Relaxed crystal structures

CsRu2S2 (I4/mmm), relaxed in r2SCAN+rVV10:
{"group": "I4/mmm", "cell": {"a": 3.927, "c": 13.726}, "sites": [["Cs", "2a", 0, 0, 0], ["Ru", "4d", 0, 0.5, 0.25], ["S", "4e", 0, 0, 0.3382]]}

TlCe2O2 (I4/mmm), relaxed in r2SCAN+rVV10:
{"group": "I4/mmm", "cell": {"a": 3.982, "c": 13.527}, "sites": [["Tl", "2a", 0, 0, 0], ["Ce", "4e", 0, 0, 0.3382], ["O", "4d", 0, 0.5, 0.25]]}

RbRu2S2 (I4/mmm), relaxed in r2SCAN+rVV10:
{"group": "I4/mmm", "cell": {"a": 3.919, "c": 12.988}, "sites": [["Rb", "2a", 0, 0, 0], ["Ru", "4d", 0, 0.5, 0.25], ["S", "4e", 0, 0, 0.3438]]}

Ce2InO2 (I4/mmm), relaxed in r2SCAN+rVV10:
{"group": "I4/mmm", "cell": {"a": 3.964, "c": 13.659}, "sites": [["Ce", "4e", 0, 0, 0.3378], ["In", "2a", 0, 0, 0], ["O", "4d", 0, 0.5, 0.25]]}

PbY2O2 (I4/mmm), relaxed in r2SCAN+rVV10:
{"group": "I4/mmm", "cell": {"a": 3.807, "c": 14.039}, "sites": [["Pb", "2a", 0, 0, 0], ["Y", "4e", 0, 0, 0.3296], ["O", "4d", 0, 0.5, 0.25]]}

Sc2SnO2 (I4/mmm), relaxed in r2SCAN+rVV10:
{"group": "I4/mmm", "cell": {"a": 3.567, "c": 13.268}, "sites": [["Sc", "4e", 0, 0, 0.3265], ["Sn", "2a", 0, 0, 0], ["O", "4d", 0, 0.5, 0.25]]}

PbSc2O2 (I4/mmm), relaxed in r2SCAN+rVV10:
{"group": "I4/mmm", "cell": {"a": 3.594, "c": 13.332}, "sites": [["Sc", "4e", 0, 0, 0.3251], ["Pb", "2a", 0, 0, 0], ["O", "4d", 0, 0.5, 0.25]]}

PbZr2O2 (I4/mmm), relaxed in r2SCAN+rVV10:
{"group": "I4/mmm", "cell": {"a": 3.681, "c": 11.918}, "sites": [["Pb", "2a", 0, 0, 0], ["Zr", "4e", 0, 0, 0.3463], ["O", "4d", 0, 0.5, 0.25]]}

Zr2SnO2 (I4/mmm), relaxed in r2SCAN+rVV10:
{"group": "I4/mmm", "cell": {"a": 3.645, "c": 11.918}, "sites": [["Sn", "2a", 0, 0, 0], ["Zr", "4e", 0, 0, 0.3479], ["O", "4d", 0, 0.5, 0.25]]}
